Relaxed crystal structures

TaWN2 (C2/m), relaxed in r2SCAN:
{"group": "C2/m", "cell": {"a": 15.209, "b": 4.209, "c": 5.944, "beta": 101.75}, "sites": [["W", "2a", 0, 0, 0], ["W", "2c", 0, 0, 0.5], ["W", "4i", 0.5949, 0, 0.8002], ["Ta", "4i", 0.1948, 0, 0.6005], ["Ta", "4i", 0.1871, 0, 0.0959], ["N", "2b", 0, 0.5, 0], ["N", "2d", 0, 0.5, 0.5], ["N", "4i", 0.0952, 0, 0.3004], ["N", "4i", 0.7026, 0, 0.6072], ["N", "4i", 0.7015, 0, 0.0944]]}

TiTaN2 (Cm), relaxed in r2SCAN:
{"group": "Cm", "cell": {"a": 15.434, "b": 4.263, "c": 6.77, "beta": 104.96}, "sites": [["Ta", "2a", 0, 0, 0], ["Ta", "2a", 0.5445, 0, 0.7352], ["Ta", "2a", 0.6349, 0, 0.1677], ["Ta", "2a", 0.3555, 0, 0.8192], ["Ta", "2a", 0.4557, 0, 0.2741], ["Ti", "2a", 0.0952, 0, 0.4819], ["Ti", "2a", 0.7199, 0, 0.652], ["Ti", "2a", 0.2709, 0, 0.3435], ["Ti", "2a", 0.8039, 0, 0.0744], ["Ti", "2a", 0.8998, 0, 0.5234], ["N", "2a", 0.0355, 0, 0.7189], ["N", "2a", 0.5912, 0, 0.4614], ["N", "2a", 0.1314, 0, 0.1967], ["N", "2a", 0.6774, 0, 0.9052], ["N", "2a", 0.226, 0, 0.6248], ["N", "2a", 0.7678, 0, 0.3598], ["N", "2a", 0.3174, 0, 0.0893], ["N", "2a", 0.859, 0, 0.8107], ["N", "2a", 0.4036, 0, 0.5398], ["N", "2a", 0.9506, 0, 0.2702]]}

TaN (C2/m), relaxed in r2SCAN:
{"group": "C2/m", "cell": {"a": 9.625, "b": 4.286, "c": 6.075, "beta": 107.69}, "sites": [["Ta", "2a", 0, 0, 0], ["Ta", "4i", 0.6473, 0, 0.819], ["Ta", "4i", 0.6669, 0, 0.3298], ["N", "2d", 0, 0.5, 0.5], ["N", "4i", 0.1714, 0, 0.8441], ["N", "4i", 0.1766, 0, 0.3328]]}

TaWN2 (R-3m), relaxed in r2SCAN:
{"group": "R-3m", "cell": {"a": 5.881, "c": 14.441}, "sites": [["Ta", "9e", 0.5, 0, 0], ["W", "9d", 0.5, 0, 0.5], ["N", "18h", 0.1643, 0.8357, 0.0856]]}

TaN (Pm-3m), relaxed in r2SCAN:
{"group": "Pm-3m", "cell": {"a": 4.23}, "sites": [["Ta", "3c", 0, 0.5, 0.5], ["N", "3d", 0.5, 0, 0]]}

TaMoN2 (C2/m), relaxed in r2SCAN:
{"group": "C2/m", "cell": {"a": 15.11, "b": 4.205, "c": 6.002, "beta": 101.99}, "sites": [["Mo", "2a", 0, 0, 0], ["Mo", "2c", 0, 0, 0.5], ["Mo", "4i", 0.593, 0, 0.7997], ["Ta", "4i", 0.1955, 0, 0.5988], ["Ta", "4i", 0.1871, 0, 0.0983], ["N", "2b", 0, 0.5, 0], ["N", "2d", 0, 0.5, 0.5], ["N", "4i", 0.0964, 0, 0.3009], ["N", "4i", 0.7036, 0, 0.6069], ["N", "4i", 0.7028, 0, 0.096]]}

NaTaN2 (Fd-3m), relaxed in r2SCAN:
{"group": "Fd-3m", "origin": 2, "cell": {"a": 9.005}, "sites": [["Na", "16c", 0, 0, 0], ["Ta", "16d", 0.5, 0.5, 0.5], ["N", "32e", 0.266, 0.266, 0.266]]}

CaTaN2 (Pnma), relaxed in r2SCAN:
{"group": "Pnma", "cell": {"a": 5.717, "b": 3.316, "c": 10.779}, "sites": [["Ca", "4c", 0.0882, 0.25, 0.1371], ["Ta", "4c", 0.407, 0.25, 0.8856], ["N", "4c", 0.158, 0.25, 0.7535], ["N", "4c", 0.2164, 0.25, 0.4797]]}
